Relaxed structures: Fm-3m NaCl(110) on Pnma LaFeO3(001)

2 cells of NaCl(110) on 1 of LaFeO3(001), with [001] along [100]; the film is strained by −0.1% and −0.4% in the plane and +0.4% along its normal. The learned potential PET-MAD placed the film on the substrate, for up to three pairs of terminations. DFT then relaxed up to 6 Å on each side of the interface, with the rest of the substrate held and the rest of the film rigid, and the same atoms of each slab alone.

The interface (20 Cl, 14 Fe, 14 La, 20 Na and 42 O atoms), relaxed in r2SCAN+rVV10:
110
Lattice="5.5437 0 0 0 7.8196 0 0 0 51.2" pbc="T T F"
O 1.826 0.042 6.61
O 1.823 3.869 6.612
O 5.31 5.865 7.247
La 2.849 1.959 7.504
La 2.756 5.869 7.53
Fe 0.216 3.975 7.606
Fe 0.217 7.759 7.606
O 5.433 1.954 7.664
O 4.058 4.052 8.727
O 4.059 7.676 8.729
O 1.212 4.184 9.216
O 1.213 7.539 9.214
O 2.664 1.955 9.907
Fe 2.794 0.019 10.3
La 0.113 1.956 10.273
Fe 2.794 3.892 10.301
La 5.381 5.865 10.254
O 2.908 5.864 10.627
O 4.327 0.311 11.515
O 4.327 3.598 11.515
O 1.568 0.311 11.84
O 1.568 3.599 11.84
O 0.078 5.865 12.632
Fe 0 0 13.046
La 2.938 1.955 13.01
Fe 0 3.91 13.046
La 2.606 5.865 13.081
O 5.466 1.955 13.459
O 3.975 4.221 14.251
O 3.975 7.508 14.251
O 1.204 4.221 14.607
O 1.204 7.508 14.607
O 2.694 1.955 15.399
Fe 2.772 0 15.812
La 0.166 1.955 15.847
Fe 2.772 3.91 15.812
La 5.378 5.865 15.777
O 2.85 5.865 16.226
O 4.34 0.311 17.018
O 4.34 3.599 17.018
O 1.568 0.311 17.373
O 1.568 3.599 17.373
O 0.078 5.865 18.165
La 2.938 1.955 18.544
Fe 0 0 18.579
Fe 0 3.91 18.579
La 2.606 5.865 18.614
O 5.466 1.955 18.992
O 3.975 4.221 19.784
O 3.975 7.508 19.784
O 1.209 4.197 20.146
O 1.21 7.534 20.144
O 2.692 1.956 20.962
La 5.394 5.867 21.299
La 0.212 1.956 21.377
Fe 2.771 3.912 21.353
Fe 2.772 7.818 21.354
O 2.84 5.865 21.704
O 4.426 0.232 22.411
O 4.42 3.681 22.418
O 1.647 0.265 23.009
O 1.648 3.644 23.013
O 0.201 5.866 23.776
Fe 5.437 0.026 24.015
Fe 5.438 3.887 24.013
La 2.708 5.856 24.116
La 2.915 1.947 24.227
O 0 1.955 24.384
O 3.94 4.084 25.134
O 3.914 7.646 25.105
Na 4.9 2.157 26.833
Na 4.522 5.99 26.847
Cl 1.679 5.957 26.87
Cl 2.055 2.06 26.971
Na 1.948 0.094 28.827
Cl 4.718 0.14 28.8
Na 1.95 4.043 28.841
Cl 4.715 4.048 28.83
Cl 1.941 2.076 30.793
Na 4.712 2.08 30.783
Cl 1.965 5.991 30.792
Na 4.739 6.003 30.787
Na 1.954 0.127 32.766
Cl 4.726 0.127 32.766
Na 1.954 4.037 32.766
Cl 4.726 4.037 32.766
Cl 1.954 2.082 34.736
Na 4.726 2.082 34.736
Cl 1.954 5.992 34.736
Na 4.726 5.992 34.736
Na 1.954 0.127 36.706
Cl 4.726 0.127 36.706
Na 1.954 4.037 36.706
Cl 4.726 4.037 36.706
Cl 1.954 2.082 38.676
Na 4.726 2.082 38.676
Cl 1.954 5.992 38.676
Na 4.726 5.992 38.676
Na 1.952 0.128 40.615
Na 1.952 4.038 40.615
Cl 4.726 0.127 40.663
Cl 4.726 4.036 40.663
Cl 1.956 2.083 42.591
Cl 1.956 5.993 42.591
Na 4.731 2.085 42.686
Na 4.731 5.995 42.686
Na 1.955 0.126 44.411
Na 1.955 4.035 44.411
Cl 4.729 0.128 44.612
Cl 4.729 4.037 44.612

The slab of Pnma LaFeO3(001) alone (14 Fe, 14 La and 42 O atoms), relaxed in r2SCAN+rVV10:
70
Lattice="5.5437 0 0 0 7.8196 0 0 0 32" pbc="T T F"
O 1.826 0.042 6.798
O 1.823 3.869 6.8
O 5.31 5.865 7.435
La 2.849 1.959 7.692
La 2.756 5.869 7.718
Fe 0.216 3.975 7.794
Fe 0.217 7.759 7.794
O 5.433 1.954 7.852
O 4.058 4.052 8.915
O 4.059 7.676 8.918
O 1.212 4.184 9.404
O 1.213 7.539 9.402
O 2.664 1.955 10.095
La 5.381 5.865 10.442
Fe 2.794 0.019 10.489
La 0.113 1.956 10.461
Fe 2.794 3.892 10.489
O 2.908 5.864 10.815
O 4.327 0.311 11.703
O 4.327 3.598 11.703
O 1.568 0.311 12.028
O 1.568 3.599 12.028
O 0.078 5.865 12.82
Fe 0 0 13.233
La 2.938 1.955 13.198
Fe 0 3.91 13.233
La 2.606 5.865 13.269
O 5.466 1.955 13.647
O 3.975 4.221 14.439
O 3.975 7.508 14.439
O 1.204 4.221 14.795
O 1.204 7.508 14.795
O 2.694 1.955 15.587
Fe 2.772 0 16
La 0.166 1.955 16.035
Fe 2.772 3.91 16
La 5.378 5.865 15.965
O 2.85 5.865 16.413
O 4.34 0.311 17.206
O 4.34 3.599 17.206
O 1.568 0.311 17.561
O 1.568 3.599 17.561
O 0.078 5.865 18.353
La 2.938 1.955 18.732
Fe 0 0 18.767
Fe 0 3.91 18.767
La 2.606 5.865 18.802
O 5.466 1.955 19.18
O 3.975 4.221 19.972
O 3.975 7.508 19.972
O 1.212 4.244 20.323
O 1.212 7.485 20.323
O 2.643 1.954 21.164
Fe 2.756 3.924 21.532
Fe 2.756 7.805 21.532
La 0.177 1.955 21.554
La 5.428 5.865 21.57
O 2.93 5.864 21.954
O 4.358 0.306 22.636
O 4.357 3.603 22.636
O 1.512 0.153 23.106
O 1.512 3.756 23.106
O 0.083 5.864 24.158
Fe 5.334 0.067 24.263
La 2.767 1.955 24.32
Fe 5.334 3.842 24.263
La 2.673 5.865 24.33
O 0.21 1.954 24.618
O 3.685 3.951 25.212
O 3.685 7.777 25.212

The strained slab of Fm-3m NaCl(110) alone (20 Cl and 20 Na atoms), relaxed in r2SCAN+rVV10:
40
Lattice="5.5437 0 0 0 7.8196 0 0 0 32" pbc="T T F"
Cl 1.967 2.082 7.107
Cl 1.949 5.99 7.111
Na 4.744 2.083 7.306
Na 4.717 5.99 7.308
Na 1.958 0.13 9.028
Na 1.959 4.039 9.027
Cl 4.728 0.129 9.13
Cl 4.729 4.038 9.132
Cl 1.955 2.081 11.062
Na 4.726 2.083 11.109
Cl 1.958 5.992 11.064
Na 4.729 5.993 11.109
Na 1.957 0.127 13.047
Cl 4.729 0.127 13.047
Na 1.957 4.037 13.047
Cl 4.729 4.037 13.047
Cl 1.957 2.082 15.017
Na 4.729 2.082 15.017
Cl 1.957 5.992 15.017
Na 4.729 5.992 15.017
Na 1.957 0.127 16.987
Cl 4.729 0.127 16.987
Na 1.957 4.037 16.987
Cl 4.729 4.037 16.987
Cl 1.957 2.082 18.957
Na 4.729 2.082 18.957
Cl 1.957 5.992 18.957
Na 4.729 5.992 18.957
Na 1.955 0.128 20.896
Cl 4.729 0.126 20.944
Na 1.955 4.038 20.896
Cl 4.729 4.036 20.944
Cl 1.959 2.083 22.872
Cl 1.959 5.992 22.872
Na 4.734 2.085 22.967
Na 4.734 5.995 22.967
Na 1.958 0.125 24.692
Na 1.958 4.035 24.692
Cl 4.732 0.127 24.893
Cl 4.732 4.037 24.893

The interface (20 Cl, 14 Fe, 14 La, 20 Na and 42 O atoms), relaxed in r2SCAN+rVV10:
110
Lattice="5.5437 0 0 0 7.8196 0 0 0 51.84" pbc="T T F"
O 1.638 3.984 6.696
O 3.471 0.191 6.752
O 0.172 6.158 7.392
Fe 5.104 0.065 7.689
La 2.634 2.163 7.722
Fe 0.16 4.191 7.743
La 2.592 6.061 7.738
O 0.151 1.814 7.924
O 4.026 4.156 8.508
O 1.442 7.563 9.342
O 4.247 7.572 9.335
O 1.189 4.14 9.402
O 2.786 2.03 10.146
La 0.112 1.878 10.467
La 5.492 5.917 10.519
Fe 2.822 0.026 10.584
Fe 2.744 3.903 10.627
O 2.911 5.798 10.915
O 4.38 3.604 11.698
O 4.3 0.326 11.863
O 1.568 0.311 12.106
O 1.568 3.599 12.106
O 0.078 5.865 12.898
Fe 0 0 13.311
La 2.938 1.955 13.276
Fe 0 3.91 13.311
La 2.606 5.865 13.346
O 5.466 1.955 13.725
O 3.975 4.221 14.517
O 3.975 7.508 14.517
O 1.204 4.221 14.872
O 1.204 7.508 14.872
O 2.694 1.955 15.664
La 5.378 5.865 16.043
Fe 2.772 0 16.078
La 0.166 1.955 16.113
Fe 2.772 3.91 16.078
O 2.85 5.865 16.491
O 4.34 0.311 17.283
O 4.34 3.599 17.283
O 1.568 0.311 17.639
O 1.568 3.599 17.639
O 0.078 5.865 18.431
Fe 0 0 18.844
La 2.938 1.955 18.809
Fe 0 3.91 18.844
La 2.606 5.865 18.88
O 5.466 1.955 19.258
O 3.975 4.221 20.05
O 3.975 7.508 20.05
O 1.232 7.456 20.333
O 1.173 4.165 20.491
O 2.776 1.965 21.192
La 0.09 1.925 21.61
Fe 2.784 3.875 21.623
La 5.405 5.888 21.634
Fe 2.786 7.799 21.625
O 2.809 5.813 22.038
O 1.394 0.409 22.846
O 4.409 3.626 22.786
O 4.248 0.195 22.958
O 1.656 3.543 23.484
O 0.045 5.826 24.126
Fe 0.349 7.762 24.339
Fe 5.475 3.745 24.375
La 2.815 5.603 24.47
La 2.964 1.765 24.566
O 5.424 1.706 24.933
O 2.013 7.57 25.252
O 4.073 3.94 25.556
Na 5.287 1.661 27.35
Cl 1.912 5.24 27.391
Cl 2.483 1.653 27.514
Na 4.729 5.099 27.486
Na 2.188 7.316 29.218
Cl 4.962 7.3 29.206
Na 2.226 3.435 29.47
Cl 5.009 3.373 29.488
Cl 2.193 1.404 31.342
Na 4.961 1.38 31.335
Cl 2.229 5.4 31.335
Na 5.003 5.391 31.341
Na 2.21 3.393 33.318
Cl 4.982 3.393 33.318
Na 2.21 7.303 33.318
Cl 4.982 7.303 33.318
Cl 2.21 1.438 35.288
Na 4.982 1.438 35.288
Cl 2.21 5.348 35.288
Na 4.982 5.348 35.288
Na 2.21 3.393 37.258
Cl 4.982 3.393 37.258
Na 2.21 7.303 37.258
Cl 4.982 7.303 37.258
Cl 2.21 1.438 39.228
Na 4.982 1.438 39.228
Cl 2.21 5.348 39.228
Na 4.982 5.348 39.228
Na 2.208 3.394 41.167
Cl 4.982 3.393 41.214
Na 2.208 7.304 41.167
Cl 4.982 7.302 41.214
Cl 2.212 1.439 43.143
Cl 2.212 5.349 43.143
Na 4.987 1.441 43.238
Na 4.987 5.351 43.238
Na 2.211 3.392 44.963
Na 2.211 7.301 44.963
Cl 4.985 3.394 45.164
Cl 4.985 7.303 45.164

The slab of Pnma LaFeO3(001) alone (14 Fe, 14 La and 42 O atoms), relaxed in r2SCAN+rVV10:
70
Lattice="5.5437 0 0 0 7.8196 0 0 0 32" pbc="T T F"
O 1.638 3.984 6.62
O 3.471 0.191 6.675
O 0.172 6.158 7.315
Fe 5.104 0.065 7.612
La 2.634 2.163 7.645
Fe 0.16 4.191 7.666
La 2.592 6.061 7.661
O 0.151 1.814 7.847
O 4.026 4.156 8.431
O 1.189 4.14 9.326
O 1.442 7.563 9.265
O 4.247 7.572 9.258
O 2.786 2.03 10.07
La 0.112 1.878 10.39
La 5.492 5.917 10.443
Fe 2.822 0.026 10.507
Fe 2.744 3.903 10.551
O 2.911 5.798 10.838
O 4.38 3.604 11.621
O 4.3 0.326 11.786
O 1.568 0.311 12.029
O 1.568 3.599 12.029
O 0.078 5.865 12.821
Fe 0 0 13.235
La 2.938 1.955 13.199
Fe 0 3.91 13.235
La 2.606 5.865 13.27
O 5.466 1.955 13.648
O 3.975 4.221 14.44
O 3.975 7.508 14.44
O 1.204 4.221 14.796
O 1.204 7.508 14.796
O 2.694 1.955 15.588
Fe 2.772 0 16.001
La 0.166 1.955 16.036
Fe 2.772 3.91 16.001
La 5.378 5.865 15.966
O 2.85 5.865 16.415
O 4.34 0.311 17.207
O 4.34 3.599 17.207
O 1.568 0.311 17.562
O 1.568 3.599 17.562
O 0.078 5.865 18.354
La 2.938 1.955 18.733
Fe 0 0 18.768
Fe 0 3.91 18.768
La 2.606 5.865 18.803
O 5.466 1.955 19.181
O 3.975 4.221 19.973
O 3.975 7.508 19.973
O 1.237 7.461 20.242
O 1.174 4.187 20.386
O 2.729 1.96 21.166
Fe 2.762 3.902 21.528
Fe 2.774 7.801 21.52
La 0.093 1.933 21.568
La 5.43 5.891 21.576
O 2.829 5.834 21.918
O 4.4 3.679 22.639
O 1.328 0.255 22.764
O 4.151 0.19 22.943
O 1.583 3.666 23.287
O 0.001 5.869 24.137
Fe 0.324 0.004 24.338
La 2.904 1.865 24.348
Fe 5.381 3.801 24.291
La 2.811 5.768 24.305
O 5.483 1.858 24.608
O 3.769 3.91 25.285
O 1.98 7.71 25.302
